Relaxed structures: I4/mcm CoSn2(110) on Pm-3m Cu3Au(111)

1 cell of CoSn2(110) on 1 of Cu3Au(111), with [1-11] along [10-1]; the film is strained by +2.6% and −2.7% in the plane and +0.4% along its normal. The learned potential PET-MAD placed the film on the substrate, for up to three pairs of terminations. DFT then relaxed up to 6 Å on each side of the interface, with the rest of the substrate held and the rest of the film rigid, and the same atoms of each slab alone.

The interface (6 Au, 6 Co, 18 Cu and 12 Sn atoms), relaxed in r2SCAN+rVV10:
42
Lattice="5.2693 0 0 -2.6347 4.5633 0 0 0 40.32" pbc="T T F"
Au 2.637 1.525 7.362
Cu 0.002 1.471 7.476
Cu -1.36 3.833 7.477
Cu 1.362 3.831 7.478
Cu 1.331 0.769 9.56
Cu 3.94 0.771 9.562
Au 0.002 3.044 9.578
Cu 2.636 3.032 9.56
Au 0.001 0.002 11.696
Cu 2.635 0.004 11.698
Cu 1.32 2.282 11.699
Cu 3.948 2.281 11.697
Cu -0.004 1.526 13.831
Au 2.631 1.524 13.839
Cu -1.323 3.808 13.831
Cu 1.318 3.811 13.844
Cu 1.296 0.773 15.981
Cu 3.938 0.778 15.984
Au -0.019 3.056 15.973
Cu 2.623 3.054 15.985
Au -0.01 0.018 18.14
Cu 2.623 0.044 18.1
Cu 1.329 2.287 18.103
Cu 3.932 2.295 18.124
Sn 2.683 1.57 20.32
Sn -0.032 3.037 20.339
Co 2.641 0.03 22.299
Co 1.334 2.299 22.301
Sn 0.009 0.023 22.492
Sn 2.695 1.571 24.327
Sn -0.032 3.039 24.318
Sn 0.014 0.026 25.766
Co 2.648 0.024 26.521
Co 1.331 2.306 26.513
Sn -1.303 2.308 27.266
Sn 1.291 0.762 28.699
Sn 1.376 3.853 28.715
Sn 3.928 2.285 30.536
Co 2.651 0.002 30.747
Co 1.314 2.318 30.744
Sn 0.746 0.448 32.313
Sn 0.925 3.592 33.002

The strained slab of I4/mcm CoSn2(110) alone (6 Co and 12 Sn atoms), relaxed in r2SCAN+rVV10:
18
Lattice="5.2693 0 0 -2.6347 4.5633 0 0 0 26.88" pbc="T T F"
Sn 0.375 3.273 7.007
Sn 3.166 1.831 7.55
Co 2.635 0.009 9.202
Co 1.332 2.289 9.194
Sn 0.022 0.018 9.426
Sn -0.023 3.033 11.232
Sn 2.684 1.56 11.256
Sn 0.001 0.018 12.683
Co 2.635 0.016 13.438
Co 1.318 2.298 13.43
Sn -1.316 2.299 14.184
Sn 1.278 0.753 15.616
Sn 1.363 3.845 15.632
Sn 3.916 2.277 17.453
Co 1.301 2.31 17.661
Co 0.004 4.557 17.664
Sn 0.733 0.44 19.23
Sn 0.912 3.583 19.919

The interface (6 Au, 6 Co, 18 Cu and 12 Sn atoms), relaxed in r2SCAN+rVV10:
42
Lattice="5.2693 0 0 -2.6347 4.5633 0 0 0 38.4" pbc="T T F"
Au 2.637 1.525 7.059
Cu 0.002 1.471 7.174
Cu -1.36 3.833 7.174
Cu 1.362 3.831 7.175
Cu 1.331 0.769 9.258
Cu 3.94 0.771 9.26
Au 0.002 3.044 9.275
Cu 2.636 3.032 9.257
Au 0.001 0.002 11.393
Cu 2.635 0.004 11.396
Cu 1.32 2.282 11.397
Cu 3.948 2.281 11.395
Cu -0.004 1.527 13.527
Au 2.633 1.528 13.549
Cu -1.326 3.814 13.527
Cu 1.313 3.811 13.534
Cu 1.27 0.763 15.691
Cu 3.963 0.765 15.687
Au -0.027 3.059 15.659
Cu 2.619 3.096 15.677
Cu 2.624 0.115 17.724
Cu 1.387 2.264 17.71
Cu 3.834 2.249 17.775
Au 5.238 0.021 17.998
Sn -0.004 3.054 19.718
Co 3.917 0.775 20.338
Co 2.615 3.022 20.318
Sn 1.292 0.76 20.888
Sn 3.928 2.282 22.521
Sn 1.312 3.81 22.516
Sn 1.298 0.761 23.917
Co 3.934 0.76 24.721
Co 2.617 3.042 24.713
Sn -0.017 3.044 25.466
Sn 0.006 0.014 26.934
Sn 2.596 1.51 26.933
Sn -0.019 3.042 28.444
Co 3.935 0.76 29.084
Co 2.616 3.042 29.084
Sn 1.301 0.761 30.005
Sn 3.913 2.27 31.398
Sn 1.326 3.816 31.393

The strained slab of I4/mcm CoSn2(110) alone (6 Co and 12 Sn atoms), relaxed in r2SCAN+rVV10:
18
Lattice="5.2693 0 0 -2.6347 4.5633 0 0 0 25.6" pbc="T T F"
Sn -0.038 3.044 6.808
Co 3.914 0.761 7.833
Co 2.599 3.043 7.813
Sn 1.28 0.762 8.136
Sn 3.932 2.297 9.885
Sn 1.264 3.791 9.885
Sn 1.281 0.763 11.239
Co 3.915 0.763 12.084
Co 2.598 3.044 12.076
Sn -0.036 3.046 12.829
Sn 5.257 0.016 14.297
Sn 2.578 1.512 14.296
Sn -0.038 3.045 15.806
Co 3.916 0.763 16.447
Co 2.598 3.044 16.447
Sn 1.282 0.764 17.368
Sn 3.894 2.272 18.761
Sn 1.308 3.818 18.756

The interface (6 Au, 6 Co, 18 Cu and 12 Sn atoms), relaxed in r2SCAN+rVV10:
42
Lattice="5.2693 0 0 -2.6347 4.5633 0 0 0 38.4" pbc="T T F"
Au 2.637 1.525 6.872
Cu 0.002 1.471 6.986
Cu -1.36 3.833 6.987
Cu 1.362 3.831 6.987
Cu 1.331 0.769 9.07
Cu 3.94 0.771 9.072
Au 0.002 3.044 9.088
Cu 2.636 3.032 9.069
Au 0.001 0.002 11.206
Cu 2.635 0.004 11.208
Cu 1.32 2.282 11.209
Cu 3.948 2.281 11.207
Cu -0.002 1.516 13.334
Cu -1.324 3.806 13.332
Cu 1.317 3.806 13.34
Au 2.632 1.52 13.364
Cu 1.282 0.746 15.504
Cu 3.97 0.753 15.505
Au -0.011 3.043 15.454
Cu 2.63 3.075 15.501
Cu 2.632 0.031 17.558
Cu 1.339 2.27 17.552
Cu 3.929 2.273 17.571
Au 5.267 0.002 17.778
Sn 2.647 1.533 19.767
Sn 0.013 3.046 19.765
Sn 0.011 0.008 20.984
Co 2.647 0.009 21.913
Co 1.329 2.285 21.929
Sn -1.303 2.29 22.633
Sn 1.305 0.751 24.1
Sn 1.35 3.822 24.1
Sn -1.307 2.289 25.575
Co 2.645 0.005 26.323
Co 1.327 2.287 26.331
Sn 0.011 0.007 27.144
Sn 2.666 1.537 28.509
Sn -0.006 3.036 28.509
Sn 0.008 0.006 30.225
Co 2.644 0.001 30.567
Co 1.332 2.285 30.568
Sn -1.313 2.289 31.566

The strained slab of I4/mcm CoSn2(110) alone (6 Co and 12 Sn atoms), relaxed in r2SCAN+rVV10:
18
Lattice="5.2693 0 0 -2.6347 4.5633 0 0 0 25.6" pbc="T T F"
Sn 2.614 1.524 6.833
Sn 0.033 3.037 6.833
Sn -2.628 4.561 8.214
Co 1.323 2.28 9.147
Co 0.007 4.562 9.12
Sn -1.311 2.28 9.768
Sn 1.303 0.744 11.303
Sn 1.344 3.816 11.303
Sn -1.311 2.281 12.765
Co 1.322 2.279 13.52
Co 0.005 4.561 13.512
Sn -2.628 4.563 14.334
Sn 2.662 1.529 15.699
Sn -0.01 3.029 15.698
Sn -2.631 4.562 17.415
Co 1.327 2.277 17.758
Co 0.005 4.557 17.756
Sn 3.951 2.282 18.756
